Relaxed crystal structures

Sr3Mg4Si4 (Immm), relaxed in r2SCAN:
{"group": "Immm", "cell": {"a": 4.663, "b": 7.328, "c": 15.298}, "sites": [["Sr", "2a", 0, 0, 0], ["Sr", "4j", 0.5, 0, 0.3818], ["Mg", "8l", 0, 0.298, 0.3289], ["Si", "4h", 0, 0.1701, 0.5], ["Si", "4i", 0, 0, 0.2164]]}

Sr3Mg4Si4 (Immm), relaxed in OFR2:
{"group": "Immm", "cell": {"a": 4.62, "b": 7.297, "c": 15.188}, "sites": [["Sr", "2a", 0, 0, 0], ["Sr", "4j", 0.5, 0, 0.3817], ["Mg", "8l", 0, 0.2989, 0.3291], ["Si", "4h", 0, 0.1714, 0.5], ["Si", "4i", 0, 0, 0.2169]]}
